Relaxed surfaces of HfO2 (P21/c)

Miller indices refer to the conventional cell with roughly a = 5.1 Å, b = 5.2 Å, c = 5.3 Å, beta = 99.6°. A slab's termination, or an adsorbate's site, needn't be the most stable one. Unless it was free, the lattice is the bulk crystal's, which may come from another functional.

A (11-1) slab with F added as an adsorbate (1 F, 12 Hf and 24 O atoms, net moment 1 μB), relaxed in r2SCAN with the first 23 atoms held:
37
Lattice="6.73 0 0 3.2245 6.5272 0 0 0 23.774" pbc="T T F"
O 5.029 5.767 6.244
O 4.78 0.083 6.698
O 3.299 3.419 6.798
O 6.931 1.228 7.215
Hf 3.286 5.651 7.152
Hf 4.937 2.024 7.406
O 6.324 3.609 7.353
Hf 1.514 2.734 7.691
Hf 6.39 5.663 7.662
O 2.974 1.29 8.192
O 8.399 4.709 8.397
O 4.486 5.504 8.733
O 5.16 1.791 9.381
O 1.237 2.458 9.748
O 6.659 5.91 9.979
Hf 3.22 1.543 10.282
O 3.399 3.575 10.469
Hf 8.179 4.541 10.523
Hf 4.719 5.118 10.751
O 9.499 6.084 10.805
Hf 6.453 1.589 10.992
O 6.239 3.749 11.295
O 1.706 0.674 11.526
O 4.52 1.419 11.867
O 8.422 4.03 12.547
O 4.456 4.905 12.833
O 6.701 1.832 13.124
Hf 6.406 3.995 13.47
O 6.62 6.019 13.585
Hf 1.396 0.35 13.724
Hf 4.689 1.081 13.81
Hf 2.974 4.047 14.092
O 2.651 1.902 14.215
O 9.314 6.166 14.264
O 4.866 3.04 14.486
O 7.831 3.973 15.101
F 4.744 5.695 15.36

A (11-1) slab with F added as an adsorbate (1 F, 12 Hf and 24 O atoms, net moment 1 μB), relaxed in r2SCAN with the first 23 atoms held:
37
Lattice="6.73 0 0 3.2245 6.5272 0 0 0 23.774" pbc="T T F"
O 5.029 5.767 6.244
O 4.78 0.083 6.698
O 3.299 3.419 6.798
O 6.931 1.228 7.215
Hf 3.286 5.651 7.152
Hf 4.937 2.024 7.406
O 6.324 3.609 7.353
Hf 1.514 2.734 7.691
Hf 6.39 5.663 7.662
O 2.974 1.29 8.192
O 8.399 4.709 8.397
O 4.486 5.504 8.733
O 5.16 1.791 9.381
O 1.237 2.458 9.748
O 6.659 5.91 9.979
Hf 3.22 1.543 10.282
O 3.399 3.575 10.469
Hf 8.179 4.541 10.523
Hf 4.719 5.118 10.751
O 9.499 6.084 10.805
Hf 6.453 1.589 10.992
O 6.239 3.749 11.295
O 1.706 0.674 11.526
O 4.522 1.389 11.897
O 8.428 4.123 12.53
O 4.543 4.943 12.82
O 6.722 1.847 13.152
Hf 6.444 4 13.455
Hf 1.475 0.426 13.578
O 6.614 6.008 13.861
Hf 3.014 4.031 14.039
Hf 4.787 1.074 14.119
O 2.678 1.955 14.134
O 9.696 6.131 14.42
O 4.897 3.153 14.492
O 7.893 3.902 15.07
F 4.602 0.883 16.008

A (11-1) slab (12 Hf and 24 O atoms), relaxed in r2SCAN with the first 23 atoms held:
36
Lattice="6.73 0 0 3.2245 6.5272 0 0 0 23.774" pbc="T T F"
O 5.029 5.767 6.244
O 4.78 0.083 6.698
O 3.299 3.419 6.798
O 6.931 1.228 7.215
Hf 3.286 5.651 7.152
Hf 4.937 2.024 7.406
O 6.324 3.609 7.353
Hf 1.514 2.734 7.691
Hf 6.39 5.663 7.662
O 2.974 1.29 8.192
O 8.399 4.709 8.397
O 4.486 5.504 8.733
O 5.16 1.791 9.381
O 1.237 2.458 9.748
O 6.659 5.91 9.979
Hf 3.22 1.543 10.282
O 3.399 3.575 10.469
Hf 8.179 4.541 10.523
Hf 4.719 5.118 10.751
O 9.499 6.084 10.805
Hf 6.453 1.589 10.992
O 6.239 3.749 11.295
O 1.706 0.674 11.526
O 4.514 1.342 11.893
O 8.412 4.153 12.541
O 4.5 4.95 12.877
O 6.699 1.842 13.082
Hf 1.429 0.398 13.582
Hf 6.507 3.996 13.61
Hf 4.736 1.108 13.867
O 6.574 6.051 13.918
O 2.742 1.903 14.061
Hf 2.882 4.008 14.122
O 9.598 6.24 14.474
O 4.893 3.048 14.576
O 7.869 3.894 15.03
